Relaxed structures from a DFT study of these cases:
- a single W adatom on Si(111), with one CH3 on each top Si atom
- a 2-atom W cluster on Si(111), with one CH3 on each top Si atom
- a 3-atom W cluster on Si(111), with one CH3 on each top Si atom
- a 4-atom W cluster on Si(111), with one CH3 on each top Si atom
- a 5-atom W cluster on Si(111), with one CH3 on each top Si atom
- a 6-atom W cluster on Si(111), with one CH3 on each top Si atom

They can include metastable forms and reference structures, such as a clean host or a free molecule. Learned potentials proposed many of the starting structures, and made any amorphous part.

A slab (C9H36Si54W4), relaxed in r2SCAN+rVV10 with the first 27 atoms held:
103
Lattice="11.531 0 0 -5.7655 9.9861 0 0 0 29.4" pbc="T T F"
H 1.919 1.111 2
H 5.762 1.111 2
H 9.606 1.111 2
H -0.003 4.44 2
H 3.841 4.44 2
H 7.684 4.44 2
H -1.925 7.769 2
H 1.919 7.769 2
H 5.762 7.769 2
Si 1.919 1.111 3.496
Si 5.762 1.111 3.496
Si 9.606 1.111 3.496
Si -0.003 4.44 3.496
Si 3.841 4.44 3.496
Si 7.684 4.44 3.496
Si -1.925 7.769 3.496
Si 1.919 7.769 3.496
Si 5.762 7.769 3.496
Si 3.841 0.002 4.28
Si 7.684 0.002 4.28
Si 11.528 0.002 4.28
Si 1.919 3.33 4.28
Si 5.762 3.33 4.28
Si 9.606 3.33 4.28
Si -0.003 6.659 4.28
Si 3.841 6.659 4.28
Si 7.684 6.659 4.28
Si 3.839 0.005 6.633
Si 7.686 0.004 6.631
Si 11.522 0.007 6.631
Si 1.915 3.332 6.634
Si 5.759 3.332 6.634
Si 9.602 3.326 6.63
Si -0.004 6.659 6.633
Si 3.837 6.661 6.634
Si 7.679 6.661 6.633
Si -0.008 2.225 7.429
Si 3.835 2.225 7.427
Si 7.678 2.223 7.428
Si -1.931 5.546 7.413
Si 1.915 5.552 7.428
Si 5.756 5.552 7.427
Si -3.855 8.885 7.416
Si -0.003 8.883 7.417
Si 3.837 8.88 7.428
Si -0.009 2.223 9.783
Si 3.835 2.228 9.78
Si 7.681 2.22 9.782
Si -1.932 5.52 9.763
Si 1.914 5.555 9.782
Si 5.755 5.555 9.781
Si -3.868 8.892 9.767
Si 0.01 8.89 9.769
Si 3.837 8.884 9.782
Si -1.934 7.759 10.473
Si 1.913 1.122 10.584
Si 5.752 1.121 10.58
Si 9.6 1.115 10.587
Si -0.005 4.443 10.583
Si 3.833 4.446 10.582
Si 7.668 4.44 10.581
Si 1.917 7.773 10.585
Si 5.754 7.772 10.584
C -1.953 7.799 12.398
C 5.744 1.12 12.486
C 9.592 1.114 12.489
C 1.886 1.154 12.486
C 3.828 4.444 12.487
C 7.665 4.434 12.485
C -0.033 4.467 12.487
C 1.926 7.781 12.487
C 5.765 7.774 12.488
H -2.983 7.646 12.746
H -1.595 8.815 12.659
H -1.274 7.032 12.801
H 6.329 0.296 12.899
H 10.212 0.306 12.884
H 2.506 0.374 12.937
H 0.875 1.02 12.873
H 4.726 1.026 12.878
H 8.582 0.981 12.881
H 6.163 2.049 12.877
H 2.257 2.113 12.855
H 9.982 2.054 12.883
H 4.425 3.617 12.877
H 8.277 3.62 12.877
H 0.572 3.658 12.9
H -1.048 4.35 12.87
H 2.814 4.341 12.877
H 6.652 4.307 12.871
H 0.364 5.407 12.877
H 4.244 5.373 12.88
H 8.056 5.367 12.895
H 6.36 6.948 12.883
H 2.544 6.97 12.876
H 0.927 7.661 12.912
H 4.754 7.67 12.886
H 2.326 8.719 12.874
H 6.183 8.7 12.888
W -1.877 8.322 14.844
W 4.093 0.523 16.138
W -0.571 8.586 16.798
W -3.106 8.795 16.79

A slab (C9H36Si54W4), relaxed in r2SCAN+rVV10 with the first 27 atoms held:
103
Lattice="11.531 0 0 -5.7655 9.9861 0 0 0 29.4" pbc="T T F"
H 1.919 1.111 2
H 5.762 1.111 2
H 9.606 1.111 2
H -0.003 4.44 2
H 3.841 4.44 2
H 7.684 4.44 2
H -1.925 7.769 2
H 1.919 7.769 2
H 5.762 7.769 2
Si 1.919 1.111 3.496
Si 5.762 1.111 3.496
Si 9.606 1.111 3.496
Si -0.003 4.44 3.496
Si 3.841 4.44 3.496
Si 7.684 4.44 3.496
Si -1.925 7.769 3.496
Si 1.919 7.769 3.496
Si 5.762 7.769 3.496
Si 3.841 0.002 4.28
Si 7.684 0.002 4.28
Si 11.528 0.002 4.28
Si 1.919 3.33 4.28
Si 5.762 3.33 4.28
Si 9.606 3.33 4.28
Si -0.003 6.659 4.28
Si 3.841 6.659 4.28
Si 7.684 6.659 4.28
Si 3.841 0 6.628
Si 7.684 0.002 6.628
Si 11.526 0.004 6.63
Si 1.919 3.33 6.63
Si 5.762 3.33 6.627
Si 9.608 3.329 6.631
Si -0.002 6.66 6.627
Si 3.842 6.658 6.626
Si 7.683 6.659 6.622
Si -0.001 2.223 7.426
Si 3.841 2.219 7.411
Si 7.683 2.222 7.411
Si 5.765 5.549 7.409
Si -1.927 5.552 7.404
Si 1.92 5.55 7.41
Si -3.849 8.876 7.405
Si -0.003 8.879 7.415
Si 3.84 8.876 7.41
Si -0.008 2.218 9.785
Si 3.847 2.222 9.759
Si 7.681 2.221 9.758
Si -1.936 5.555 9.75
Si 1.926 5.554 9.759
Si 5.767 5.55 9.756
Si -3.851 8.87 9.752
Si -0.001 8.879 9.765
Si 3.839 8.874 9.757
Si 1.927 1.101 10.538
Si 9.594 1.103 10.548
Si 3.848 4.441 10.542
Si -0.009 4.456 10.529
Si -1.926 7.772 10.549
Si 5.764 1.111 10.56
Si 7.684 4.438 10.555
Si 1.92 7.769 10.56
Si 5.759 7.767 10.555
C 9.575 1.083 12.448
C 3.881 4.433 12.44
C -0.042 4.546 12.449
C 1.957 1.02 12.456
C 5.77 1.116 12.466
C 7.705 4.444 12.46
C -1.936 7.782 12.458
C 1.915 7.761 12.467
C 5.748 7.757 12.46
H 2.579 0.177 12.768
H 10.165 0.252 12.839
H 0.932 0.88 12.826
H 8.557 0.983 12.832
H 4.534 3.641 12.813
H -1.067 4.394 12.798
H 4.249 5.382 12.834
H 8.098 5.388 12.843
H 0.334 5.524 12.76
H 4.736 7.608 12.84
H -2.953 7.694 12.846
H -1.504 8.707 12.844
H 6.343 0.273 12.857
H 4.757 1.05 12.869
H 2.374 1.955 12.862
H 6.218 2.032 12.855
H 10.001 2 12.87
H 8.328 3.638 12.854
H 0.617 3.756 12.856
H 2.891 4.258 12.875
H 6.7 4.316 12.865
H 2.461 6.903 12.864
H -1.354 6.952 12.86
H 6.372 6.951 12.851
H 0.895 7.716 12.855
H 2.379 8.666 12.864
H 6.117 8.699 12.87
W 1.636 1.584 15.198
W 0.275 3.972 15.157
W -0.586 1.908 15.669
W 2.476 3.653 15.727

A slab (C9H36Si54W4), relaxed in r2SCAN+rVV10 with the first 27 atoms held:
103
Lattice="11.531 0 0 -5.7655 9.9861 0 0 0 29.4" pbc="T T F"
H 1.919 1.111 2
H 5.762 1.111 2
H 9.606 1.111 2
H -0.003 4.44 2
H 3.841 4.44 2
H 7.684 4.44 2
H -1.925 7.769 2
H 1.919 7.769 2
H 5.762 7.769 2
Si 1.919 1.111 3.496
Si 5.762 1.111 3.496
Si 9.606 1.111 3.496
Si -0.003 4.44 3.496
Si 3.841 4.44 3.496
Si 7.684 4.44 3.496
Si -1.925 7.769 3.496
Si 1.919 7.769 3.496
Si 5.762 7.769 3.496
Si 3.841 0.002 4.28
Si 7.684 0.002 4.28
Si 11.528 0.002 4.28
Si 1.919 3.33 4.28
Si 5.762 3.33 4.28
Si 9.606 3.33 4.28
Si -0.003 6.659 4.28
Si 3.841 6.659 4.28
Si 7.684 6.659 4.28
Si 3.842 0.001 6.626
Si 7.684 0.002 6.627
Si 11.528 0.002 6.628
Si -1.924 3.331 6.628
Si 1.918 3.328 6.628
Si 5.763 3.331 6.631
Si -0.005 6.66 6.622
Si 3.842 6.659 6.631
Si 7.68 6.659 6.631
Si -0.004 2.22 7.415
Si 3.841 2.219 7.41
Si 7.686 2.222 7.412
Si 5.761 5.546 7.428
Si -1.926 5.552 7.407
Si 1.914 5.55 7.402
Si -3.845 8.881 7.41
Si -0.002 8.876 7.409
Si 3.839 8.879 7.411
Si 1.906 5.557 9.747
Si -0.003 2.218 9.767
Si 3.841 2.212 9.759
Si 7.686 2.215 9.761
Si -1.922 5.557 9.756
Si 5.762 5.555 9.787
Si -3.844 8.882 9.758
Si -0.002 8.874 9.755
Si 3.839 8.881 9.759
Si 5.766 1.104 10.543
Si 3.821 4.438 10.523
Si 7.696 4.436 10.542
Si 5.763 7.783 10.549
Si 1.919 1.111 10.56
Si 9.607 1.109 10.561
Si -0.007 4.439 10.55
Si -1.925 7.773 10.556
Si 1.92 7.77 10.555
C 5.791 1.072 12.441
C 3.717 4.426 12.441
C 5.773 7.814 12.448
C 1.928 1.124 12.468
C 9.606 1.101 12.468
C -0.026 4.449 12.459
C 7.772 4.449 12.461
C 1.922 7.746 12.46
C -1.923 7.79 12.461
H 3.025 3.637 12.747
H 5.149 0.281 12.832
H 6.803 0.897 12.811
H -0.606 3.609 12.847
H 4.724 4.207 12.848
H 8.809 4.326 12.783
H -0.467 5.371 12.842
H 3.374 5.406 12.784
H 7.382 5.406 12.833
H 1.297 6.936 12.839
H 6.787 7.708 12.84
H -2.293 8.745 12.84
H 5.362 8.751 12.83
H 1.4 0.258 12.87
H 9.033 0.258 12.856
H 10.623 1.021 12.858
H 2.946 1.109 12.863
H 1.435 2.018 12.855
H 5.451 2.016 12.882
H 9.162 2.013 12.871
H 7.163 3.623 12.865
H 0.982 4.369 12.867
H -2.561 7.005 12.871
H 5.183 6.995 12.875
H -0.915 7.645 12.854
H 2.929 7.607 12.859
H 1.531 8.682 12.864
W 4.348 4.446 15.101
W 7.095 4.432 15.223
W 5.688 2.683 15.705
W 5.709 6.208 15.656

A slab (C9H36Si54W4, net moment 2 μB), relaxed in r2SCAN+rVV10 with the first 27 atoms held:
103
Lattice="11.531 0 0 -5.7655 9.9861 0 0 0 29.4" pbc="T T F"
H 1.919 1.111 2
H 5.762 1.111 2
H 9.606 1.111 2
H -0.003 4.44 2
H 3.841 4.44 2
H 7.684 4.44 2
H -1.925 7.769 2
H 1.919 7.769 2
H 5.762 7.769 2
Si 1.919 1.111 3.496
Si 5.762 1.111 3.496
Si 9.606 1.111 3.496
Si -0.003 4.44 3.496
Si 3.841 4.44 3.496
Si 7.684 4.44 3.496
Si -1.925 7.769 3.496
Si 1.919 7.769 3.496
Si 5.762 7.769 3.496
Si 3.841 0.002 4.28
Si 7.684 0.002 4.28
Si 11.528 0.002 4.28
Si 1.919 3.33 4.28
Si 5.762 3.33 4.28
Si 9.606 3.33 4.28
Si -0.003 6.659 4.28
Si 3.841 6.659 4.28
Si 7.684 6.659 4.28
Si 3.842 0 6.628
Si 7.685 0.002 6.629
Si 11.525 0.001 6.629
Si 1.919 3.33 6.63
Si 5.764 3.33 6.627
Si 9.604 3.33 6.629
Si -0.002 6.661 6.628
Si 3.843 6.659 6.627
Si 7.679 6.657 6.623
Si -0.004 2.221 7.414
Si 3.843 2.22 7.409
Si 7.684 2.22 7.415
Si 5.762 5.548 7.414
Si -1.929 5.553 7.401
Si 1.921 5.55 7.409
Si -3.848 8.875 7.404
Si -0.002 8.879 7.415
Si 3.839 8.876 7.415
Si -1.946 5.56 9.748
Si -0.014 2.216 9.769
Si 3.854 2.225 9.757
Si 7.685 2.22 9.765
Si 5.762 5.548 9.764
Si 1.933 5.558 9.757
Si -3.852 8.861 9.751
Si 0 8.88 9.765
Si 3.84 8.878 9.765
Si 1.928 1.1 10.504
Si -0.011 4.459 10.493
Si 5.766 1.11 10.563
Si 9.597 1.106 10.567
Si 3.844 4.439 10.56
Si 7.681 4.437 10.561
Si -1.923 7.774 10.552
Si 1.919 7.771 10.564
Si 5.756 7.765 10.561
C 1.933 1.059 12.426
C -0.038 4.494 12.418
C 5.77 1.112 12.468
C 9.586 1.087 12.466
C 3.866 4.427 12.459
C 7.701 4.442 12.465
C -1.937 7.785 12.459
C 1.91 7.754 12.469
C 5.751 7.754 12.464
H 2.552 0.232 12.791
H 0.898 0.931 12.777
H 8.57 0.977 12.848
H 2.344 2.018 12.79
H 0.589 3.637 12.76
H 4.505 3.628 12.839
H -1.068 4.37 12.772
H 0.391 5.438 12.775
H 4.74 7.611 12.849
H -2.951 7.682 12.848
H -1.517 8.714 12.848
H 6.351 0.275 12.859
H 10.177 0.26 12.864
H 4.759 1.034 12.872
H 6.207 2.032 12.86
H 9.997 2.002 12.902
H 8.313 3.629 12.861
H 2.877 4.271 12.899
H 6.694 4.323 12.868
H 4.248 5.369 12.857
H 8.101 5.381 12.852
H 2.477 6.908 12.863
H 6.371 6.946 12.855
H -1.343 6.965 12.866
H 0.892 7.684 12.857
H 2.352 8.667 12.873
H 6.125 8.693 12.878
W 0.34 3.907 14.916
W 1.596 1.696 14.997
W -0.087 2.263 16.588
W 1.956 3.393 16.615

A slab (C9H36Si54W4), relaxed in r2SCAN+rVV10 with the first 27 atoms held:
103
Lattice="11.531 0 0 -5.7655 9.9861 0 0 0 29.4" pbc="T T F"
H 1.919 1.111 2
H 5.762 1.111 2
H 9.606 1.111 2
H -0.003 4.44 2
H 3.841 4.44 2
H 7.684 4.44 2
H -1.925 7.769 2
H 1.919 7.769 2
H 5.762 7.769 2
Si 1.919 1.111 3.496
Si 5.762 1.111 3.496
Si 9.606 1.111 3.496
Si -0.003 4.44 3.496
Si 3.841 4.44 3.496
Si 7.684 4.44 3.496
Si -1.925 7.769 3.496
Si 1.919 7.769 3.496
Si 5.762 7.769 3.496
Si 3.841 0.002 4.28
Si 7.684 0.002 4.28
Si 11.528 0.002 4.28
Si 1.919 3.33 4.28
Si 5.762 3.33 4.28
Si 9.606 3.33 4.28
Si -0.003 6.659 4.28
Si 3.841 6.659 4.28
Si 7.684 6.659 4.28
Si 3.839 0.002 6.628
Si 7.685 0 6.629
Si 11.528 0.002 6.629
Si -1.922 3.328 6.629
Si 1.918 3.332 6.627
Si 5.762 3.331 6.629
Si -3.846 6.66 6.628
Si 0 6.656 6.624
Si 3.84 6.66 6.627
Si 0 2.22 7.416
Si 3.839 2.222 7.409
Si 7.684 2.22 7.413
Si -1.922 5.549 7.405
Si 1.92 5.55 7.415
Si 5.762 5.552 7.409
Si -3.847 8.879 7.415
Si -0.004 8.874 7.404
Si 3.841 8.878 7.415
Si -0.001 2.22 9.765
Si 3.828 2.228 9.758
Si 7.694 2.214 9.765
Si 1.921 5.55 9.765
Si -1.908 5.553 9.752
Si 5.753 5.558 9.757
Si -3.849 8.88 9.765
Si -0.001 8.858 9.75
Si 3.841 8.878 9.765
Si 5.752 1.099 10.499
Si 7.689 4.451 10.505
Si 1.918 1.111 10.564
Si 9.615 1.107 10.566
Si 0.003 4.436 10.562
Si 3.841 4.443 10.559
Si -1.93 7.768 10.553
Si 1.923 7.768 10.562
Si 5.762 7.772 10.563
C 5.738 1.056 12.422
C 7.715 4.468 12.427
C 1.936 1.111 12.469
C 9.632 1.11 12.465
C 0.012 4.437 12.465
C 3.841 4.464 12.458
C -1.933 7.75 12.459
C 1.91 7.781 12.466
C 5.759 7.773 12.467
H 6.363 0.229 12.772
H 4.708 0.947 12.778
H 6.159 2.023 12.777
H 8.334 3.631 12.778
H 6.677 4.357 12.785
H 4.219 5.413 12.844
H 8.13 5.413 12.794
H -1.333 6.925 12.849
H -2.948 7.645 12.847
H 2.507 0.265 12.857
H 10.233 0.286 12.852
H 0.924 1.036 12.872
H 8.633 1.009 12.898
H 2.384 2.025 12.865
H 10.052 2.035 12.863
H 0.644 3.635 12.851
H 4.466 3.679 12.895
H -0.989 4.288 12.875
H 2.834 4.326 12.857
H 0.397 5.38 12.857
H 6.339 6.941 12.872
H 2.518 6.969 12.868
H 0.897 7.658 12.853
H 4.744 7.683 12.859
H -1.524 8.676 12.866
H 2.309 8.718 12.862
H 6.185 8.698 12.858
W 6.042 1.691 14.99
W 7.319 3.884 15.045
W 7.745 2.134 16.554
W 5.604 3.384 16.571

A slab (C9H36Si54W4), relaxed in r2SCAN+rVV10 with the first 27 atoms held:
103
Lattice="11.531 0 0 -5.7655 9.9861 0 0 0 29.4" pbc="T T F"
H 1.919 1.111 2
H 5.762 1.111 2
H 9.606 1.111 2
H -0.003 4.44 2
H 3.841 4.44 2
H 7.684 4.44 2
H -1.925 7.769 2
H 1.919 7.769 2
H 5.762 7.769 2
Si 1.919 1.111 3.496
Si 5.762 1.111 3.496
Si 9.606 1.111 3.496
Si -0.003 4.44 3.496
Si 3.841 4.44 3.496
Si 7.684 4.44 3.496
Si -1.925 7.769 3.496
Si 1.919 7.769 3.496
Si 5.762 7.769 3.496
Si 3.841 0.002 4.28
Si 7.684 0.002 4.28
Si 11.528 0.002 4.28
Si 1.919 3.33 4.28
Si 5.762 3.33 4.28
Si 9.606 3.33 4.28
Si -0.003 6.659 4.28
Si 3.841 6.659 4.28
Si 7.684 6.659 4.28
Si 7.674 0.003 6.622
Si 11.519 0.005 6.631
Si 5.751 3.332 6.623
Si 9.599 3.321 6.627
Si 1.904 3.36 6.64
Si 0.018 6.636 6.645
Si 7.669 6.63 6.624
Si 3.831 6.66 6.633
Si -1.918 9.985 6.612
Si -3.84 8.865 7.345
Si -0.005 2.223 7.417
Si 3.818 2.227 7.371
Si 7.667 2.219 7.4
Si -1.925 5.539 7.4
Si 5.731 5.539 7.429
Si -0.004 8.862 7.399
Si 3.823 8.881 7.414
Si 1.953 5.562 7.52
Si 3.81 2.094 9.695
Si 7.649 2.298 9.738
Si -1.859 5.543 9.737
Si -3.758 8.903 9.666
Si 0.023 8.858 9.745
Si 0.018 2.246 9.765
Si 5.924 5.667 9.756
Si 3.823 8.964 9.772
Si 2.062 5.562 9.938
Si 5.838 7.931 10.415
Si 1.905 1.053 10.533
Si 5.766 1.098 10.525
Si -1.899 7.739 10.54
Si 9.578 1.215 10.56
Si 0.059 4.462 10.571
Si 7.775 4.498 10.611
Si 1.938 7.84 10.687
Si 3.362 3.876 11.099
W 4.165 6.232 11.559
W 5.644 4.379 11.972
C 5.789 8.153 12.311
C 1.972 0.968 12.434
C 5.615 1.131 12.425
C -0.172 4.381 12.449
C -1.97 7.558 12.429
C 9.483 1.301 12.459
H 5.515 9.186 12.527
C 1.674 8.147 12.552
H -1.235 4.394 12.711
H -2.824 6.925 12.689
H 1.149 9.091 12.696
H 2.458 0.052 12.771
H 5.061 0.256 12.773
H 2.537 1.82 12.833
H 5.038 2.005 12.758
H 9.079 2.274 12.753
H -1.074 7.047 12.78
H 6.737 7.891 12.779
H 8.827 0.526 12.857
H 0.976 0.999 12.876
H 6.581 1.149 12.931
H 10.457 1.198 12.94
H 0.261 3.472 12.871
H 0.293 5.241 12.941
H 5.009 7.567 12.927
H 1.069 7.341 12.968
H -2.051 8.499 12.972
H 2.596 8.16 13.132
W 2.889 4.448 13.442
H 7.127 3.439 13.524
W 4.851 5.444 13.965
C 6.437 3.894 14.261
H 6.047 3.07 14.862
H 7.126 4.5 14.87
H 1.315 3.128 15.174
C 1.652 4.178 15.185
H 0.747 4.796 15.194
H 2.171 4.338 16.134

A slab (C9H36Si54W4, net moment 0.1 μB), relaxed in PBEsol with the first 27 atoms held:
103
Lattice="11.531 0 0 -5.7655 9.9861 0 0 0 29.4" pbc="T T F"
H 1.919 1.111 2
H 5.762 1.111 2
H 9.606 1.111 2
H -0.003 4.44 2
H 3.841 4.44 2
H 7.684 4.44 2
H -1.925 7.769 2
H 1.919 7.769 2
H 5.762 7.769 2
Si 1.919 1.111 3.496
Si 5.762 1.111 3.496
Si 9.606 1.111 3.496
Si -0.003 4.44 3.496
Si 3.841 4.44 3.496
Si 7.684 4.44 3.496
Si -1.925 7.769 3.496
Si 1.919 7.769 3.496
Si 5.762 7.769 3.496
Si 3.841 0.002 4.28
Si 7.684 0.002 4.28
Si 11.528 0.002 4.28
Si 1.919 3.33 4.28
Si 5.762 3.33 4.28
Si 9.606 3.33 4.28
Si -0.003 6.659 4.28
Si 3.841 6.659 4.28
Si 7.684 6.659 4.28
Si 3.841 0 6.624
Si 7.685 0.003 6.624
Si 11.525 0.008 6.628
Si -1.921 3.328 6.629
Si 1.919 3.329 6.629
Si 5.762 3.329 6.624
Si 0 6.661 6.624
Si 3.843 6.658 6.622
Si 7.68 6.659 6.617
Si 0 2.224 7.428
Si 3.841 2.219 7.401
Si 7.684 2.222 7.4
Si 1.922 5.55 7.4
Si 5.764 5.548 7.397
Si -1.928 5.553 7.384
Si -3.85 8.876 7.389
Si -0.002 8.88 7.401
Si 3.84 8.876 7.398
Si 3.85 2.222 9.749
Si 7.681 2.224 9.745
Si 5.763 5.549 9.741
Si -1.947 5.562 9.725
Si 1.931 5.559 9.748
Si -3.854 8.863 9.732
Si 0 8.881 9.747
Si 3.841 8.876 9.742
Si -0.008 2.221 9.791
Si 1.934 1.091 10.515
Si 5.767 1.11 10.544
Si 9.589 1.103 10.539
Si 3.847 4.439 10.532
Si 7.682 4.439 10.537
Si -0.016 4.475 10.495
Si -1.925 7.775 10.526
Si 1.92 7.774 10.542
Si 5.756 7.764 10.537
C 1.988 0.968 12.441
C 9.554 1.054 12.446
C 3.915 4.432 12.434
C 7.713 4.45 12.442
C -0.066 4.601 12.422
C 5.742 7.746 12.442
C -1.938 7.787 12.435
C 5.781 1.112 12.45
C 1.91 7.766 12.45
H 2.642 0.128 12.726
H -1.104 4.407 12.749
H 0.293 5.604 12.71
H 10.168 0.218 12.822
H 6.387 0.278 12.838
H 0.945 0.795 12.792
H 8.526 0.927 12.818
H 2.397 1.934 12.836
H 6.208 2.05 12.839
H 4.621 3.662 12.785
H 8.375 3.664 12.841
H 0.647 3.81 12.796
H 4.25 5.408 12.82
H 8.071 5.42 12.824
H -1.325 6.97 12.843
H 6.405 6.959 12.834
H 4.726 7.549 12.819
H -2.961 7.667 12.826
H 0.881 7.696 12.837
H -1.526 8.733 12.822
H 2.353 8.691 12.849
H 4.764 1.014 12.864
H 9.966 1.989 12.887
H 2.93 4.207 12.904
H 6.706 4.28 12.854
H 2.482 6.914 12.853
H 6.07 8.709 12.866
W 1.586 1.596 14.944
W 0.243 3.968 14.889
W -0.649 1.905 15.32
W 2.446 3.66 15.438

A slab (C9H36Si54W4), relaxed in rev-vdW-DF2 with the first 27 atoms held:
103
Lattice="11.531 0 0 -5.7655 9.9861 0 0 0 29.4" pbc="T T F"
H 1.919 1.111 2
H 5.762 1.111 2
H 9.606 1.111 2
H -0.003 4.44 2
H 3.841 4.44 2
H 7.684 4.44 2
H -1.925 7.769 2
H 1.919 7.769 2
H 5.762 7.769 2
Si 1.919 1.111 3.496
Si 5.762 1.111 3.496
Si 9.606 1.111 3.496
Si -0.003 4.44 3.496
Si 3.841 4.44 3.496
Si 7.684 4.44 3.496
Si -1.925 7.769 3.496
Si 1.919 7.769 3.496
Si 5.762 7.769 3.496
Si 3.841 0.002 4.28
Si 7.684 0.002 4.28
Si 11.528 0.002 4.28
Si 1.919 3.33 4.28
Si 5.762 3.33 4.28
Si 9.606 3.33 4.28
Si -0.003 6.659 4.28
Si 3.841 6.659 4.28
Si 7.684 6.659 4.28
Si 3.841 0.001 6.636
Si 7.684 0.002 6.637
Si 11.527 0.003 6.638
Si 1.92 3.33 6.637
Si 5.763 3.33 6.635
Si 9.607 3.329 6.638
Si -0.002 6.66 6.636
Si 3.843 6.659 6.635
Si 7.682 6.659 6.632
Si -0.002 2.222 7.435
Si 3.842 2.219 7.427
Si 7.684 2.221 7.429
Si 5.764 5.549 7.429
Si -1.927 5.551 7.422
Si 1.92 5.55 7.426
Si -3.848 8.876 7.424
Si -0.002 8.879 7.43
Si 3.84 8.877 7.428
Si -0.006 2.217 9.796
Si 3.845 2.221 9.783
Si 7.683 2.22 9.785
Si 5.764 5.549 9.786
Si -1.935 5.554 9.777
Si 1.926 5.554 9.783
Si -3.851 8.873 9.78
Si -0.001 8.879 9.788
Si 3.84 8.876 9.785
Si 1.924 1.105 10.568
Si 5.764 1.111 10.588
Si 9.6 1.107 10.581
Si -0.006 4.45 10.553
Si 3.844 4.438 10.577
Si 7.684 4.437 10.585
Si -1.925 7.772 10.578
Si 1.919 7.769 10.588
Si 5.76 7.767 10.585
C 1.939 1.064 12.492
C 5.767 1.113 12.504
C 9.595 1.095 12.493
C 3.861 4.429 12.488
C 7.701 4.44 12.501
C -0.03 4.501 12.484
C -1.931 7.777 12.496
C 1.915 7.763 12.505
C 5.754 7.762 12.501
H 2.577 0.237 12.841
H -1.061 4.341 12.837
H 0.346 5.479 12.823
H 6.371 0.282 12.897
H 10.202 0.266 12.885
H 0.916 0.916 12.877
H 4.748 1.011 12.905
H 8.574 0.98 12.886
H 2.333 2.012 12.898
H 6.187 2.05 12.897
H 10.012 2.025 12.912
H 4.533 3.647 12.87
H 8.343 3.639 12.896
H 0.626 3.7 12.883
H 2.863 4.234 12.914
H 6.69 4.289 12.905
H 4.207 5.394 12.886
H 8.076 5.398 12.89
H 2.492 6.915 12.904
H -1.319 6.955 12.895
H 6.401 6.966 12.895
H 4.739 7.594 12.889
H -2.95 7.66 12.89
H 0.89 7.685 12.896
H -1.52 8.72 12.886
H 2.356 8.688 12.904
H 6.11 8.721 12.905
W 0.249 4.003 15.319
W 1.606 1.621 15.547
W -0.636 1.967 15.917
W 2.443 3.723 15.949

A slab (C9H36Si54W4), relaxed in PBEsol with the first 27 atoms held:
103
Lattice="11.531 0 0 -5.7655 9.9861 0 0 0 29.4" pbc="T T F"
H 1.919 1.111 2
H 5.762 1.111 2
H 9.606 1.111 2
H -0.003 4.44 2
H 3.841 4.44 2
H 7.684 4.44 2
H -1.925 7.769 2
H 1.919 7.769 2
H 5.762 7.769 2
Si 1.919 1.111 3.496
Si 5.762 1.111 3.496
Si 9.606 1.111 3.496
Si -0.003 4.44 3.496
Si 3.841 4.44 3.496
Si 7.684 4.44 3.496
Si -1.925 7.769 3.496
Si 1.919 7.769 3.496
Si 5.762 7.769 3.496
Si 3.841 0.002 4.28
Si 7.684 0.002 4.28
Si 11.528 0.002 4.28
Si 1.919 3.33 4.28
Si 5.762 3.33 4.28
Si 9.606 3.33 4.28
Si -0.003 6.659 4.28
Si 3.841 6.659 4.28
Si 7.684 6.659 4.28
Si 3.839 0.003 6.625
Si 7.685 0.001 6.627
Si 11.527 0.002 6.625
Si 1.919 3.332 6.624
Si 5.764 3.331 6.627
Si 9.608 3.327 6.627
Si -3.846 6.66 6.625
Si 0.001 6.656 6.62
Si 3.841 6.66 6.624
Si 0 2.221 7.408
Si 3.84 2.223 7.405
Si 7.684 2.22 7.413
Si -1.921 5.549 7.396
Si 1.921 5.551 7.407
Si 5.763 5.551 7.404
Si -3.848 8.879 7.406
Si -0.005 8.874 7.395
Si 3.841 8.878 7.408
Si -1.907 5.552 9.741
Si -0.002 8.855 9.739
Si -0.003 2.22 9.754
Si 3.827 2.23 9.752
Si 7.695 2.212 9.767
Si 1.923 5.548 9.753
Si 5.752 5.556 9.75
Si -3.851 8.881 9.752
Si 3.841 8.879 9.755
Si 5.749 1.094 10.491
Si 0.005 4.436 10.548
Si 7.691 4.452 10.497
Si -1.931 7.767 10.536
Si 1.924 7.767 10.548
Si 1.917 1.11 10.551
Si 9.618 1.105 10.561
Si 3.841 4.443 10.554
Si 5.762 7.772 10.55
C 5.735 1.039 12.418
C 7.734 4.477 12.423
C -1.939 7.748 12.442
C 1.935 1.107 12.456
C 9.657 1.109 12.459
C 0.021 4.438 12.45
C 3.826 4.484 12.451
C 1.908 7.783 12.451
C 5.757 7.779 12.454
H 6.387 0.214 12.755
H 2.533 0.266 12.842
H 10.289 0.289 12.836
H 4.692 0.907 12.765
H 6.144 2.033 12.773
H 10.075 2.051 12.849
H 0.696 3.657 12.833
H 8.39 3.651 12.77
H 2.811 4.308 12.842
H 6.686 4.331 12.787
H 0.372 5.406 12.841
H 8.125 5.449 12.779
H 4.157 5.467 12.823
H -1.306 6.937 12.835
H -2.961 7.607 12.828
H 0.889 7.622 12.839
H 4.735 7.662 12.847
H 2.277 8.743 12.849
H 6.161 8.727 12.843
H 0.916 1.004 12.861
H 8.662 0.994 12.924
H 2.365 2.04 12.856
H 4.487 3.735 12.927
H -0.979 4.244 12.87
H 2.549 6.985 12.857
H 6.366 6.958 12.866
H -1.561 8.697 12.852
W 6.019 1.706 14.904
W 7.294 3.894 14.971
W 7.742 2.129 16.443
W 5.564 3.402 16.472
